Relaxed structures: F-43m GaP(110) on Ia-3 Y2O3(110)

4 cells of GaP(110) on 1 of Y2O3(110), with [1-11] along [1-1-1]; the film is strained by −2.6% and −2.6% in the plane and +1.7% along its normal. The learned potential PET-MAD placed the film on the substrate, for up to three pairs of terminations. DFT then relaxed up to 6 Å on each side of the interface, with the rest of the substrate held and the rest of the film rigid, and the same atoms of each slab alone.

The strained slab of F-43m GaP(110) alone (40 Ga and 40 P atoms), relaxed in r2SCAN+rVV10:
80
Lattice="9.167 0 0 -3.0557 8.6428 0 0 0 32" pbc="T T F"
P 2.378 0.224 6.984
P -0.676 2.385 6.985
P 5.436 4.546 6.984
P 2.38 6.708 6.985
Ga 4.572 0.086 7.607
Ga 1.518 2.246 7.608
Ga -1.538 4.407 7.607
Ga 4.574 6.568 7.607
Ga 7.857 1.482 9.086
Ga 4.801 3.643 9.085
Ga 1.744 5.804 9.085
Ga -1.312 7.964 9.086
P 5.54 1.448 9.195
P 2.485 3.61 9.196
P -0.572 5.77 9.195
P 5.539 7.931 9.195
P 2.471 0.353 11.098
Ga 4.788 0.388 11.146
P -0.584 2.514 11.099
Ga 1.733 2.548 11.146
Ga -1.323 4.709 11.146
P 5.527 4.675 11.098
P 2.472 6.835 11.098
Ga 4.788 6.87 11.146
P 5.542 1.456 13.069
Ga 7.852 1.484 13.07
P 2.486 3.616 13.069
Ga 4.797 3.645 13.07
P -0.569 5.777 13.069
Ga 1.741 5.805 13.07
P 5.542 7.938 13.069
Ga -1.315 7.966 13.07
P 2.486 0.375 15.022
Ga 4.797 0.404 15.023
P -0.569 2.536 15.022
Ga 1.741 2.564 15.023
Ga -1.315 4.725 15.023
P 5.542 4.697 15.022
P 2.486 6.857 15.022
Ga 4.797 6.886 15.023
P 5.542 1.456 16.976
Ga 7.852 1.484 16.976
P 2.486 3.616 16.976
Ga 4.797 3.645 16.976
P -0.569 5.777 16.976
Ga 1.741 5.805 16.976
P 5.542 7.938 16.976
Ga -1.315 7.966 16.976
P 2.486 0.375 18.929
Ga 4.797 0.404 18.929
P -0.569 2.536 18.929
Ga 1.741 2.564 18.929
Ga -1.315 4.725 18.929
P 5.542 4.697 18.929
P 2.486 6.857 18.929
Ga 4.797 6.886 18.929
P 5.527 1.434 20.899
Ga 7.843 1.467 20.851
P 2.471 3.594 20.899
Ga 4.787 3.628 20.851
P -0.584 5.755 20.899
Ga 1.731 5.788 20.851
Ga -1.324 7.949 20.851
P 5.527 7.916 20.899
P 2.485 0.369 22.8
P -0.571 2.53 22.8
P 5.541 4.69 22.8
P 2.485 6.851 22.8
Ga 4.801 0.403 22.913
Ga 1.746 2.563 22.913
Ga -1.31 4.724 22.913
Ga 4.801 6.885 22.913
Ga 7.631 1.167 24.391
Ga 4.575 3.328 24.391
Ga 1.519 5.489 24.391
Ga -1.536 7.649 24.391
P 5.437 1.306 25.016
P 2.381 3.466 25.016
P -0.675 5.627 25.016
P 5.437 7.788 25.016

The interface (40 Ga, 60 O, 40 P and 40 Y atoms), relaxed in r2SCAN+rVV10:
180
Lattice="9.167 0 0 -3.0557 8.6428 0 0 0 50.4" pbc="T T F"
O 5.155 0.825 6.749
Y 1.737 5.123 6.796
O 3.927 5.138 6.836
O 5.423 8.007 6.762
Y 4.38 2.929 6.997
O -0.431 5.522 6.958
Y -1.753 7.263 7.01
O 2.05 3.072 7.082
O 6.492 3.27 7.144
Y 7.308 1.183 7.17
Y 4.395 6.605 8.374
O -0.757 8.548 8.374
O 2.039 6.404 8.505
Y -1.496 4.283 8.625
O -0.489 2.272 8.659
Y 1.501 8.625 8.692
O 6.604 6.33 8.781
O 6.793 0.095 9.028
Y 1.686 2.013 8.977
O 4.019 2.173 9.02
O 6.594 3.25 10.438
O 4.067 5.609 10.418
Y -1.328 7.403 10.391
O -0.473 5.261 10.522
Y 7.82 1.367 10.602
Y 1.728 5.679 10.621
O 2.052 3.471 10.688
O 0.85 0.788 10.777
Y 4.398 3.394 10.842
O 0.835 7.836 10.764
Y 7.441 4.462 12.227
O -2.329 6.713 12.233
O 3.917 8.638 12.151
O 3.783 1.839 12.389
Y 1.528 2.161 12.471
Y 4.583 6.482 12.471
O -0.727 2.482 12.552
O 2.329 6.251 12.708
Y 1.726 8.502 12.714
O 5.25 4.326 12.79
Y 7.838 0.94 14.099
O 2.194 3.515 14.178
O -0.862 5.123 14.186
O 0.994 0.853 14.259
Y 4.385 2.96 14.342
Y -1.726 7.282 14.342
O 0.473 7.704 14.424
O 5.638 1.08 14.506
O 5.117 7.377 14.497
Y 1.329 5.542 14.585
O 5.385 4.231 15.894
O 8.173 2.119 15.975
Y 1.329 2.301 15.97
O 2.583 6.624 16.132
Y 4.583 0 16.213
Y -1.528 4.321 16.213
O 3.529 2.018 16.294
O 0.727 4.412 16.532
Y 4.782 6.342 16.456
O -2.061 6.524 16.451
Y 4.782 3.101 17.841
O 0.994 1.265 17.929
O 0.473 7.563 17.92
O 5.638 0.939 18.002
Y 7.838 1.361 18.084
Y 1.726 5.683 18.084
O 6.973 3.52 18.24
O 3.917 5.128 18.248
O 5.117 7.789 18.167
Y -1.726 7.703 18.327
O 0.834 4.3 19.617
Y 4.392 0.142 19.723
O 3.796 2.392 19.736
O 6.835 6.165 19.886
Y 1.527 2.144 19.963
Y 4.59 6.489 19.958
O 2.347 6.808 19.992
O 8.413 1.908 20.209
Y -1.331 4.179 20.19
O -0.873 8.626 20.236
Y 1.752 5.267 21.543
O 5.279 0.856 21.697
O 4.108 5.162 21.72
O 5.252 7.817 21.763
Y 4.386 2.961 21.859
Y -1.72 7.309 21.854
O 2.14 3.078 21.95
O 6.586 3.433 21.973
O -0.48 5.441 21.989
Y 7.48 1.238 22.149
O 2.366 0.109 23.062
O 2.172 6.633 23.104
O -0.33 2.502 23.324
Y 4.321 6.609 23.454
Y -1.471 4.313 23.599
Y 1.466 8.562 23.615
Y 1.715 1.962 23.808
O 6.772 0.051 24.125
O 3.962 2.15 24.09
O 6.563 6.256 24.057
P 3.457 4.939 25.72
Ga 7.292 0.68 25.838
Ga 4.337 2.805 25.846
P 6.611 2.875 25.839
Ga -2.026 6.986 25.759
P 0.307 7.017 25.771
P 0.408 0.55 25.875
Ga 1.284 5.068 26.327
P 3.434 1.622 27.723
P 3.379 8.109 27.718
Ga 1.12 1.501 27.841
Ga 4.135 5.914 27.793
P 6.444 5.933 27.766
Ga 1.053 8.042 27.788
P 0.347 3.704 27.896
Ga 7.188 3.757 27.872
Ga 7.177 0.469 29.723
Ga 4.139 2.638 29.735
Ga -1.987 6.969 29.744
P 0.332 0.51 29.789
P 6.45 2.667 29.784
Ga 1.109 4.833 29.807
P 3.413 4.846 29.751
P 0.332 7.011 29.76
Ga 1.084 1.571 31.714
P 3.396 1.598 31.714
Ga 7.196 3.732 31.714
P 0.341 3.759 31.714
Ga 4.14 5.893 31.714
P 6.452 5.92 31.714
Ga 1.084 8.053 31.714
P 3.396 8.08 31.714
P 0.341 0.518 33.667
Ga 7.195 0.491 33.667
Ga 4.14 2.652 33.667
P 6.452 2.679 33.667
Ga 1.084 4.812 33.667
P 3.396 4.839 33.667
Ga -1.972 6.973 33.667
P 0.341 7 33.667
Ga 1.084 1.571 35.62
P 3.396 1.598 35.62
Ga 7.196 3.732 35.62
P 0.341 3.759 35.62
Ga 4.14 5.893 35.62
P 6.452 5.92 35.62
Ga 1.084 8.053 35.62
P 3.396 8.08 35.62
P 0.341 0.518 37.573
Ga 7.195 0.491 37.574
Ga 4.14 2.652 37.574
P 6.452 2.679 37.573
Ga 1.084 4.812 37.574
P 3.396 4.839 37.573
Ga -1.972 6.973 37.574
P 0.341 7 37.573
Ga 1.097 1.586 39.495
P 3.412 1.62 39.543
Ga 7.208 3.747 39.495
P 0.356 3.78 39.543
Ga 4.153 5.908 39.495
P 6.468 5.941 39.543
Ga 1.097 8.068 39.495
P 3.412 8.102 39.543
P 0.346 0.521 41.444
P 6.458 2.682 41.444
P 3.402 4.843 41.444
P 0.346 7.003 41.444
Ga 7.198 0.487 41.557
Ga 4.143 2.648 41.557
Ga 1.087 4.809 41.557
Ga -1.969 6.969 41.557
Ga 1.309 1.886 43.036
Ga 7.42 4.047 43.036
Ga 4.364 6.207 43.036
Ga 1.309 8.368 43.036
P 3.503 1.748 43.66
P 0.447 3.908 43.66
P 6.558 6.069 43.66
P 3.503 8.23 43.66
